Relaxed structures from a DFT study of these cases:
- an O vacancy with added NH near the interface of amorphous Al2O3 on amorphous InGaZnO4
- an O vacancy near the interface of amorphous Al2O3 on amorphous InGaZnO4

They can include metastable forms and reference structures, such as a clean host or a free molecule. Learned potentials proposed many of the starting structures, and made any amorphous part.

A periodic cell (Al52Ga20HIn20NO157Zn20, charge +3, net moment 1 μB), relaxed in r2SCAN:
271
Lattice="11 0 0 0 11 0 0 0 25.6374" pbc="T T T"
Ga 8.319 3.72 0.082
O 7.603 9.445 0.164
O 0.282 9.888 0.249
In 2.629 3.993 0.52
Zn 3.503 0.553 0.717
O 5.779 7.173 0.699
Zn 6.853 0.07 0.84
In 9.429 9.062 1.026
Ga 5.727 5.285 1.101
In 3.633 7.534 1.093
O 1.432 7.718 1.144
O 5.792 3.202 1.172
O 9.027 5.214 1.158
In 0.033 6.138 1.202
O 3.879 5.408 1.352
Zn 0.124 2.883 1.589
O 9.165 3.02 1.605
O 3.341 9.814 1.611
O 0.258 0.969 1.682
O 2.982 2.209 1.658
Zn 1.468 9.627 1.853
O 0.977 4.474 2.193
O 5.737 0.279 2.42
O 8.718 10.604 2.396
O 9.642 7.509 2.503
Ga 5.813 2.126 2.591
O 6.417 5.536 2.877
Zn 8.436 5.848 3.024
Ga 10.299 0.271 3.072
O 4.295 7.709 3.108
Ga 2.834 2.046 3.474
O 0.354 9.725 3.472
In 4.231 9.887 3.539
Zn 8.898 2.912 3.559
O 7.249 2.05 3.716
O 1.031 6.712 3.683
O 4.6 2.686 3.897
Zn 4.972 4.715 3.97
Ga 1.337 4.88 4
Ga 10.713 7.97 3.965
In 7.334 10.923 4.135
O 2.859 0.374 4.172
O 9.389 4.587 4.28
Zn 2.852 7.125 4.268
In 6.014 7.336 4.304
O 10.109 1.484 4.439
O 1.615 3.025 4.392
O 5.989 9.399 4.524
O 3.2 5.201 4.588
O 7.926 6.906 4.961
Zn 1.547 10.197 5.033
O 2.906 8.839 5.125
O 8.77 10.08 5.417
Ga 5.646 2.466 5.548
O 6.173 4.243 5.508
Zn 0.135 2.999 5.694
O 10.631 8.143 5.761
O 6.552 0.948 5.908
O 0.85 4.953 5.929
In 8.273 5.007 5.967
O 5.035 6.842 6.128
In 9.752 0.586 6.415
In 2.777 4.12 6.448
O 4.103 2.385 6.623
In 8.635 8.265 6.554
O 0.791 10.784 6.725
Zn 0.25 6.568 6.762
In 3.842 8.31 6.932
O 9.705 2.665 7.001
Zn 2.704 0.964 7.104
O 1.48 2.573 7.213
O 4.107 10.419 7.293
Zn 5.637 5.428 7.362
O 9.353 6.343 7.381
O 1.707 7.712 7.617
In 6.298 10.841 7.618
O 7.389 4.451 7.777
O 7.03 8.852 7.769
Ga 0.798 9.331 7.894
O 8.391 0.456 8.046
O 4.002 4.553 8.093
In 8.055 2.578 8.456
Ga 4.397 2.727 8.59
O 10.098 9.082 8.637
O 6.063 1.89 8.652
In 0.211 3.067 8.811
Zn 8.431 5.594 9.008
O 4.167 8.342 9.039
O 3.31 1.185 9.107
Ga 3.849 10.239 9.21
O 5.953 6.15 9.252
O 1.927 9.797 9.347
O 10.915 1.153 9.588
O 9.383 3.872 9.603
Zn 2.223 7.636 9.585
In 6.289 8.195 9.634
O 5.689 10.393 9.775
In 9.338 10.876 9.81
O 1.642 3.908 10.05
Zn 1.631 0.56 10.11
O 8.289 7.128 10.232
Ga 9.967 7.932 10.166
Ga 4.663 5.316 10.258
O 4.529 3.449 10.397
O 0.457 6.94 10.381
Zn 6.148 1.227 10.545
O 8.113 1.478 10.573
O 3.169 6.41 10.737
Ga 2.891 3.041 11.204
O 9.72 9.434 11.313
In 9.07 3.022 11.591
In 1.204 5.345 11.586
O 2.273 1.397 11.687
O 3.386 9.351 11.801
Zn 7.444 6.348 11.948
Ga 4.22 7.513 11.939
O 5.403 5.931 11.971
O 5.898 8.489 11.961
O 5.221 1.214 12.201
H 9.689 0.403 12.305
O 10.908 3.465 12.295
O 8.11 4.636 12.416
Zn 4.989 10.329 12.386
O 2.78 4.241 12.575
N 10.218 1.001 12.934
Ga 1.1 1.279 13.056
Ga 9.771 8.896 13.102
O 8.281 7.741 13.236
Ga 2.302 9.094 13.303
Zn 4.333 4.929 13.407
O 0.544 8.27 13.364
O 0.425 5.578 13.543
O 3.26 7.335 13.48
Ga 5.904 2.05 13.647
O 7.76 2.202 13.675
Ga 6.674 8.457 13.773
O 1.602 10.736 13.9
O 5.845 3.857 14.004
Al 7.723 4.066 14.043
Al 0.04 3.937 14.07
O 6.239 10.206 14.073
O 1.009 2.482 14.378
Al 0.624 6.948 14.561
O 9.468 9.981 14.552
In 9.257 1.186 14.891
O 9.406 3.71 14.858
O 7.472 5.57 15.048
O 3.132 9.216 15.103
O 5.744 7.608 15.232
O 5.314 1.473 15.347
Al 3.636 7.496 15.305
O 4.116 5.7 15.364
O 10.21 7.267 15.544
Al 1.974 10.431 15.642
O 1.948 6.756 15.66
Al 6.172 10.954 15.668
Al 5.823 5.705 15.817
O 3.065 3.426 15.88
O 0.636 4.285 15.996
Al 8.66 6.521 15.997
Al 9.836 9.005 16.001
Al 1.431 2.53 16.113
Al 2.406 5.06 16.082
O 7.808 0.377 16.249
O 2.257 0.99 16.322
O 8.202 8.267 16.34
O 0.461 9.697 16.342
Al 4.615 2.788 16.389
O 10.561 1.922 16.581
Al 9.869 3.658 16.68
O 5.77 4.115 16.772
O 5.549 9.767 16.814
Al 6.538 8.235 16.928
O 8.984 5.218 17.18
O 8.13 2.871 17.294
O 3.932 7.668 17.284
O 6.661 6.401 17.377
Al 7.314 4.396 17.594
O 2.717 10.135 17.721
Al 7.902 1.214 17.809
Al 4.198 9.311 17.844
O 4.319 1.93 17.89
O 2.326 5.267 17.868
Al 0.954 9.579 18.048
Al 2.654 1.052 18.134
O 1.571 2.595 18.079
Al 2.708 6.903 18.32
O 10.417 3.657 18.519
O 1.26 7.874 18.451
O 10.143 9.126 18.538
Al 10.903 1.813 18.596
O 6.505 0.564 18.685
O 6.79 8.514 18.72
O 0.868 0.199 18.824
O 9.324 0.88 18.799
Al 1.194 4.263 18.814
Al 7.219 6.795 19.143
O 7.47 4.767 19.331
Al 10.655 7.495 19.29
Al 5.119 1.548 19.434
Al 9.405 4.986 19.393
O 8.976 6.799 19.377
O 4.587 9.378 19.638
Al 9.484 10.344 19.648
O 0.17 5.74 19.664
Al 6.415 9.982 19.79
O 3.378 0.931 19.874
O 3.499 6.753 19.889
O 0.483 1.93 20.426
O 5.941 2.85 20.444
O 2.061 4.126 20.386
O 5.977 6.42 20.371
O 8.016 10.193 20.545
Al 1.014 0.215 20.695
Al 4.853 7.786 20.727
Al 6.118 4.664 20.793
O 5.591 0.383 20.918
O 0.142 8.037 20.936
O 2.171 9.833 20.891
O 9.62 4.367 21.037
Al 2.96 5.519 21.032
Al 3.829 10.553 20.951
O 10.503 10.33 21.06
Al 1.415 2.9 21.509
O 6.195 8.802 21.472
Al 0.047 5.497 21.642
O 4.372 4.637 21.698
Al 6.501 1.717 21.772
Al 1.751 8.284 21.822
O 1.661 6.402 21.881
O 3.63 8.139 22.036
Al 7.62 9.552 22.14
O 8.179 2.148 22.319
O 7.133 4.755 22.315
Al 8.701 3.895 22.415
O 0.997 0.519 22.525
O 2.787 2.379 22.523
O 0.609 3.989 22.61
O 9.96 6.172 22.807
O 3.901 10.88 22.796
Al 4.161 3.386 22.95
Al 10.645 10.226 22.868
O 9.105 9.079 22.968
O 5.602 2.357 23.161
O 7.052 10.998 23.159
Al 2.486 0.802 23.334
O 0.846 8.919 23.315
Al 6.631 5.726 23.715
O 5.084 6.413 23.686
Al 9.368 7.465 23.706
Al 4.179 7.858 23.665
Al 8.37 1.159 23.818
Al 5.348 10.766 23.816
O 9.324 3.836 24.12
O 9.935 0.403 24.164
O 7.664 7.117 24.17
Al 0.118 3.95 24.281
O 5.379 9.067 24.28
O 4.077 3.472 24.71
O 2.852 7.994 24.774
O 2.121 0.519 24.988
Al 1.076 8.378 25.033
Al 5.695 2.593 25.066
O 6.718 4.599 25.118
O 7.541 1.941 25.191
O 1.033 5.113 25.227
O 10.303 7.612 25.228
Al 6.607 8.149 25.179
O 5.212 0.765 25.288
O 0.459 2.532 25.262
Al 0.383 0.72 25.467

A periodic cell (Al52Ga20HIn20NO157Zn20, charge +3, net moment 1 μB), relaxed in r2SCAN:
271
Lattice="11 0 0 0 11 0 0 0 25.6374" pbc="T T T"
Ga 8.319 3.726 0.052
O 7.607 9.421 0.198
O 0.275 9.881 0.25
In 2.641 3.984 0.533
Zn 3.506 0.541 0.72
O 5.773 7.18 0.692
Zn 6.653 10.877 0.894
O 9.039 5.204 1.121
Ga 5.733 5.289 1.102
In 3.636 7.541 1.109
O 1.433 7.707 1.137
In 9.437 9.064 1.077
O 5.814 3.203 1.177
In 0.039 6.122 1.174
O 3.884 5.411 1.366
Zn 0.09 2.869 1.586
O 9.126 3.013 1.605
O 3.343 9.794 1.62
O 0.234 0.954 1.677
O 2.973 2.196 1.654
Zn 1.473 9.615 1.847
O 0.953 4.456 2.193
O 5.592 0.307 2.379
O 9.665 7.469 2.502
Ga 5.827 2.114 2.59
O 8.758 10.504 2.575
O 6.429 5.556 2.88
Zn 8.444 5.812 2.973
Ga 10.344 0.275 3.126
O 4.345 7.73 3.125
Ga 2.865 2.029 3.472
O 0.388 9.7 3.482
In 4.282 9.906 3.549
Zn 8.884 2.872 3.566
O 1.084 6.699 3.687
O 7.22 1.995 3.77
O 4.618 2.689 3.896
Zn 4.976 4.728 3.976
Ga 1.318 4.857 3.999
Ga 10.745 7.93 3.953
O 2.883 0.366 4.203
O 9.328 4.579 4.258
Zn 2.9 7.119 4.291
In 6.082 7.38 4.295
O 10.082 1.503 4.441
O 1.65 3.003 4.397
In 7.522 10.956 4.38
O 6.095 9.457 4.491
O 3.192 5.192 4.589
O 7.965 6.962 5.013
Zn 1.567 10.148 5.022
O 2.977 8.839 5.148
Ga 5.68 2.442 5.541
O 6.167 4.234 5.503
Zn 0.091 2.79 5.639
O 10.667 8.102 5.743
O 8.861 10.2 5.806
O 0.776 4.867 5.903
In 8.251 5.04 5.948
O 6.644 0.998 6.073
O 5.084 6.828 6.102
In 2.727 4.045 6.377
O 4.088 2.339 6.571
Zn 0.26 6.512 6.714
In 8.699 8.27 6.655
O 0.94 10.707 6.777
In 3.944 8.306 6.935
Zn 2.735 0.887 7.047
In 9.897 0.443 7.086
O 9.677 2.563 7.101
O 1.45 2.508 7.178
Zn 5.598 5.381 7.331
O 9.364 6.319 7.415
O 4.173 10.386 7.369
O 1.798 7.603 7.583
O 7.366 4.443 7.752
O 6.97 8.825 7.787
In 6.342 10.851 7.771
Ga 0.893 9.204 7.878
O 3.949 4.525 8.043
In 7.989 2.596 8.497
Ga 4.317 2.712 8.518
O 10.155 8.947 8.47
O 8.343 0.381 8.555
O 5.986 1.901 8.64
In 0.187 3.136 8.739
Zn 8.338 5.61 8.99
O 3.27 1.171 9.072
O 4.167 8.294 9.068
O 10.838 1.074 9.273
O 5.955 6.098 9.267
Ga 3.817 10.193 9.276
O 1.905 9.744 9.396
Zn 2.261 7.497 9.528
O 9.408 3.976 9.58
In 6.263 8.175 9.636
Zn 1.564 0.612 9.93
Ga 9.969 7.829 9.94
O 5.599 10.417 9.949
O 1.615 3.888 10.035
O 8.269 7.181 10.222
Ga 4.666 5.262 10.278
O 0.463 6.902 10.345
O 4.49 3.393 10.378
In 9.293 0.368 10.503
Zn 5.927 1.475 10.567
O 7.856 1.929 10.657
O 3.16 6.341 10.758
Ga 2.841 2.995 11.196
O 10.024 9.319 11.324
H 10.985 9.486 11.295
O 2.131 1.368 11.586
In 9.039 3.322 11.59
In 1.189 5.317 11.595
O 3.433 9.302 11.779
Ga 4.216 7.465 11.947
O 5.37 5.876 11.983
Zn 7.372 6.463 11.958
O 5.938 8.396 11.983
Zn 5.075 10.317 12.233
O 5.136 1.237 12.268
O 10.905 3.489 12.299
N 10.062 0.845 12.53
O 8.101 4.824 12.531
O 2.753 4.176 12.587
Ga 0.915 1.228 12.933
O 8.294 7.833 13.23
Ga 9.825 8.855 13.28
Ga 2.357 9.096 13.287
Zn 4.301 4.88 13.428
O 0.588 8.252 13.377
O 3.263 7.325 13.493
O 0.441 5.583 13.563
Ga 5.918 2.052 13.671
O 7.773 2.257 13.704
Ga 6.67 8.48 13.819
O 1.563 10.728 13.806
O 5.841 3.862 14.03
O 6.271 10.235 14.045
Al 0.029 3.94 14.088
Al 7.708 4.106 14.1
O 0.811 2.343 14.358
Al 0.643 6.947 14.595
In 9.288 1.135 14.74
O 9.537 9.985 14.677
O 9.394 3.778 14.873
O 7.455 5.599 15.101
O 3.139 9.242 15.08
O 5.729 7.616 15.242
Al 3.635 7.509 15.316
O 5.321 1.472 15.36
O 4.107 5.698 15.37
Al 1.951 10.461 15.541
O 10.223 7.297 15.571
O 1.96 6.759 15.691
Al 6.191 10.96 15.658
O 3.048 3.398 15.812
Al 5.804 5.715 15.847
O 0.659 4.259 15.943
Al 8.679 6.526 16.016
Al 1.393 2.497 16.074
Al 2.413 5.041 16.068
O 7.825 0.404 16.206
Al 9.86 9.024 16.199
O 2.252 0.977 16.293
O 0.541 9.681 16.327
Al 4.606 2.791 16.371
O 8.192 8.254 16.353
O 10.537 1.917 16.578
Al 9.825 3.632 16.683
O 5.747 4.121 16.785
O 5.568 9.768 16.8
Al 6.536 8.229 16.942
O 8.988 5.231 17.21
O 8.113 2.898 17.299
O 3.932 7.688 17.277
O 6.626 6.4 17.41
Al 7.29 4.419 17.61
Al 7.905 1.224 17.77
O 2.772 10.176 17.771
O 4.312 1.949 17.879
O 2.334 5.254 17.852
Al 4.228 9.324 17.852
Al 1.044 9.596 18.019
Al 2.671 1.063 18.114
O 1.57 2.585 18.051
Al 2.715 6.897 18.306
O 1.274 7.89 18.443
O 10.111 9.124 18.378
O 10.422 3.654 18.504
Al 10.899 1.808 18.571
O 6.507 0.575 18.66
O 6.784 8.52 18.724
O 0.847 0.186 18.808
O 9.316 0.879 18.773
Al 1.196 4.253 18.798
Al 7.216 6.804 19.163
O 7.469 4.789 19.342
Al 10.661 7.499 19.252
Al 5.124 1.564 19.419
Al 9.409 5.002 19.366
O 8.977 6.826 19.367
O 0.173 5.75 19.623
O 4.6 9.386 19.643
Al 9.493 10.33 19.584
Al 6.421 9.998 19.785
O 3.381 0.955 19.871
O 3.51 6.751 19.874
O 0.486 1.927 20.406
O 5.942 2.866 20.428
O 2.06 4.128 20.371
O 5.98 6.433 20.395
O 8.037 10.177 20.511
Al 1.019 0.212 20.671
Al 4.855 7.798 20.736
Al 6.114 4.673 20.8
O 5.606 0.396 20.901
O 0.132 8.081 20.888
O 2.18 9.837 20.869
Al 3.832 10.569 20.935
O 9.627 4.386 21.015
Al 2.963 5.521 21.022
O 10.512 10.301 21.009
Al 1.413 2.9 21.494
O 6.198 8.821 21.474
Al 0.049 5.503 21.624
O 4.366 4.636 21.703
Al 6.509 1.735 21.755
O 1.657 6.411 21.848
Al 1.745 8.287 21.799
O 3.625 8.141 22.032
Al 7.635 9.561 22.12
O 8.191 2.156 22.289
O 7.136 4.754 22.313
Al 8.711 3.902 22.395
O 0.99 0.507 22.501
O 2.773 2.378 22.526
O 0.609 3.993 22.593
O 9.972 6.205 22.775
Al 10.643 10.221 22.845
O 3.9 10.885 22.777
Al 4.154 3.378 22.953
O 9.112 9.087 22.952
O 7.067 0.005 23.139
O 5.592 2.344 23.142
Al 2.476 0.793 23.324
O 0.843 8.914 23.299
Al 6.635 5.734 23.708
O 5.099 6.444 23.674
Al 9.379 7.476 23.7
Al 4.178 7.879 23.665
Al 8.373 1.173 23.802
Al 5.358 10.782 23.782
O 9.935 0.403 24.143
O 9.338 3.869 24.095
O 7.675 7.123 24.155
Al 0.129 3.941 24.27
O 5.389 9.087 24.279
O 4.089 3.467 24.715
O 2.855 8.01 24.777
O 2.115 0.511 24.98
Al 1.074 8.379 25.026
O 7.542 2.01 25.123
Al 5.716 2.59 25.064
O 6.713 4.629 25.12
O 1.057 5.096 25.216
O 10.303 7.615 25.227
Al 6.609 8.136 25.161
O 5.22 0.757 25.27
O 0.436 2.522 25.258
Al 0.374 0.712 25.465

A periodic cell (Al52Ga20HIn20NO157Zn20, charge +4), relaxed in r2SCAN:
271
Lattice="11 0 0 0 11 0 0 0 25.6374" pbc="T T T"
O 7.57 9.468 0.246
O 0.277 9.906 0.247
Ga 8.287 3.744 0.262
In 2.584 3.948 0.501
Zn 6.934 0.231 0.71
Zn 3.543 0.536 0.691
O 5.691 7.168 0.658
Ga 5.686 5.278 1.089
O 8.972 5.299 1.108
In 3.565 7.504 1.096
In 9.412 9.088 1.06
O 5.845 3.23 1.182
In 10.96 6.139 1.173
O 1.39 7.716 1.156
O 3.836 5.377 1.358
O 9.117 2.76 1.629
Zn 0.04 2.884 1.645
O 3.343 9.809 1.619
O 0.393 0.962 1.739
O 3.076 2.199 1.661
Zn 1.463 9.643 1.85
O 0.925 4.484 2.205
O 5.824 0.299 2.389
O 8.776 10.634 2.443
O 9.638 7.534 2.544
Ga 5.789 2.134 2.588
O 6.391 5.556 2.883
Zn 8.439 5.827 2.959
Ga 10.357 0.298 3.087
O 4.295 7.691 3.111
Ga 2.839 2.031 3.458
Zn 8.858 2.882 3.53
O 0.386 9.731 3.507
In 4.271 9.891 3.506
O 7.153 2.132 3.843
O 1.042 6.726 3.755
O 4.589 2.714 3.907
Zn 4.959 4.716 3.962
Ga 1.325 4.878 3.997
Ga 10.715 7.99 3.988
In 7.353 10.925 4.114
O 2.921 0.379 4.208
O 9.363 4.568 4.245
Zn 2.861 7.129 4.272
In 6.033 7.327 4.305
O 1.634 3.02 4.386
O 10.108 1.491 4.471
O 6.014 9.385 4.492
O 3.195 5.21 4.598
O 7.929 6.896 5.01
Zn 1.594 10.201 5.032
O 2.942 8.832 5.131
O 8.762 10.061 5.437
Ga 5.705 2.437 5.499
O 6.152 4.265 5.569
Zn 0.146 2.955 5.682
O 10.635 8.138 5.8
O 6.55 0.892 5.923
O 0.844 4.916 5.935
In 8.318 5.001 5.959
O 5.055 6.828 6.148
In 9.756 0.561 6.425
In 2.791 4.086 6.426
O 4.145 2.373 6.617
In 8.636 8.253 6.576
Zn 0.276 6.546 6.748
O 0.806 10.768 6.723
In 3.85 8.284 6.945
O 9.724 2.648 7.028
Zn 2.733 0.94 7.083
O 1.505 2.541 7.204
Zn 5.673 5.381 7.331
O 4.113 10.384 7.315
O 9.389 6.306 7.402
O 1.724 7.692 7.618
In 6.311 10.811 7.635
O 7.43 4.439 7.784
O 7.035 8.821 7.805
Ga 0.794 9.306 7.874
O 8.406 0.424 8.062
O 4.018 4.541 8.1
In 8.076 2.539 8.493
Ga 4.408 2.689 8.562
O 10.099 9.057 8.636
O 6.078 1.863 8.653
In 0.221 3.041 8.796
Zn 8.513 5.525 9.026
O 3.308 1.161 9.111
O 4.159 8.307 9.071
O 5.931 6.119 9.217
Ga 3.843 10.221 9.226
O 1.92 9.768 9.347
O 10.912 1.134 9.601
Zn 2.22 7.641 9.59
O 9.397 3.805 9.651
In 6.298 8.165 9.657
O 5.673 10.371 9.793
In 9.338 10.851 9.841
Zn 1.623 0.531 10.115
O 1.648 3.878 10.053
Ga 4.615 5.265 10.18
O 8.306 7.064 10.229
Ga 9.971 7.907 10.153
O 4.536 3.402 10.374
O 0.476 6.933 10.378
Zn 6.125 1.222 10.545
O 8.084 1.436 10.569
O 3.158 6.385 10.731
Ga 2.899 2.993 11.175
O 9.733 9.389 11.319
In 1.217 5.35 11.589
O 2.252 1.378 11.697
In 9.158 2.843 11.685
O 3.394 9.331 11.804
O 5.412 5.871 11.917
Zn 7.491 6.262 11.944
Ga 4.224 7.49 11.926
O 5.907 8.432 11.94
O 5.228 1.192 12.214
O 10.867 3.768 12.31
H 9.871 0.279 12.394
O 8.114 4.53 12.386
Zn 5.008 10.299 12.389
O 2.852 4.234 12.528
N 10.198 1.145 12.815
Ga 1.082 1.237 13.08
Ga 9.785 8.833 13.104
O 8.288 7.687 13.209
Ga 2.314 9.084 13.312
Zn 4.382 4.918 13.384
O 0.563 8.252 13.391
O 3.297 7.315 13.482
O 0.648 5.6 13.634
Ga 5.917 2.027 13.659
O 7.767 2.185 13.748
Ga 6.695 8.417 13.771
O 1.582 10.711 13.929
O 5.873 3.848 13.964
O 6.253 10.171 14.049
Al 0.079 4.014 14.128
Al 7.761 4.054 14.059
O 1.087 2.558 14.301
O 9.481 9.921 14.544
Al 0.667 6.983 14.645
In 9.282 1.086 14.84
O 9.438 3.79 14.847
O 7.475 5.565 15.036
O 3.155 9.206 15.084
O 5.747 7.594 15.221
O 5.324 1.45 15.349
O 4.146 5.677 15.323
Al 3.69 7.492 15.315
O 10.21 7.23 15.577
O 2.002 6.775 15.726
Al 1.999 10.403 15.689
Al 6.182 10.921 15.654
O 3.085 3.397 15.845
Al 5.842 5.687 15.832
O 0.673 4.273 16.041
Al 8.65 6.484 16.046
Al 9.838 8.976 16.028
Al 1.429 2.517 16.088
Al 2.474 5.049 16.075
O 7.826 0.306 16.223
O 2.262 0.993 16.299
O 8.201 8.246 16.346
O 10.562 1.885 16.441
Al 4.613 2.747 16.411
O 0.474 9.652 16.36
Al 9.823 3.573 16.676
O 5.768 4.087 16.756
O 5.543 9.747 16.793
Al 6.533 8.221 16.939
O 8.098 2.801 17.239
O 8.95 5.148 17.203
O 3.98 7.652 17.289
O 6.672 6.386 17.367
Al 7.293 4.316 17.623
O 2.732 10.138 17.658
Al 7.904 1.145 17.787
O 2.508 5.213 17.848
O 4.309 1.92 17.92
Al 4.205 9.301 17.851
Al 2.646 1.046 18.142
O 1.548 2.576 18.057
Al 0.979 9.576 18.08
Al 2.75 6.874 18.331
O 10.338 3.513 18.5
O 1.378 7.936 18.563
O 10.195 9.089 18.571
O 6.494 0.532 18.655
O 9.342 0.806 18.749
Al 10.903 1.782 18.664
Al 1.182 4.285 18.665
O 6.765 8.499 18.72
O 0.895 0.201 18.831
O 0.137 5.731 18.962
Al 9.452 5.025 19.233
Al 7.211 6.783 19.153
O 7.481 4.738 19.335
O 8.961 6.825 19.35
Al 10.7 7.442 19.264
Al 5.123 1.519 19.472
O 4.56 9.344 19.637
Al 9.482 10.297 19.664
Al 6.393 9.97 19.798
O 3.343 0.891 19.883
O 3.477 6.731 19.941
O 1.906 4.222 20.354
O 5.96 6.39 20.36
O 0.457 1.91 20.457
O 5.979 2.81 20.462
O 8 10.179 20.528
Al 0.994 0.188 20.723
Al 4.853 7.766 20.747
Al 6.16 4.623 20.796
O 5.573 0.355 20.887
O 2.099 9.753 20.861
O 9.758 4.689 20.964
Al 2.971 5.465 21.049
O 0.125 7.46 21.008
Al 3.784 10.496 20.95
O 10.47 10.337 21.082
Al 1.321 2.98 21.497
O 6.201 8.783 21.473
O 4.388 4.588 21.67
Al 6.59 1.658 21.823
Al 0.046 5.737 21.845
Al 1.696 8.197 21.799
O 3.62 8.195 22.03
O 1.81 6.29 22.115
Al 7.598 9.615 22.155
O 8.258 2.327 22.25
O 7.185 4.848 22.311
Al 8.846 4.151 22.403
O 1.012 0.461 22.537
O 2.71 2.441 22.514
O 0.467 3.987 22.643
O 3.882 10.915 22.771
Al 4.151 3.363 22.937
Al 10.612 10.236 22.88
O 7.008 0.108 23.035
O 9.069 9.069 22.998
O 5.614 2.385 23.146
O 9.787 5.94 23.102
Al 2.483 0.837 23.321
O 0.772 8.849 23.282
Al 6.593 5.752 23.722
O 5.026 6.427 23.657
Al 4.154 7.913 23.665
Al 9.28 7.46 23.78
Al 5.361 10.828 23.764
Al 8.676 1.668 23.865
O 10 0.515 24.186
O 9.316 3.528 24.195
O 7.584 7.158 24.213
Al 0.104 3.923 24.337
O 5.37 9.119 24.265
O 4.068 3.477 24.703
O 2.827 8.036 24.782
O 2.151 0.518 24.979
Al 5.709 2.63 25.038
Al 1.047 8.391 25.028
O 6.702 4.604 25.106
O 7.518 1.952 25.211
O 0.998 5.141 25.224
O 10.27 7.652 25.247
Al 6.563 8.215 25.217
O 5.206 0.802 25.259
O 0.587 2.567 25.348
Al 0.442 0.735 25.5
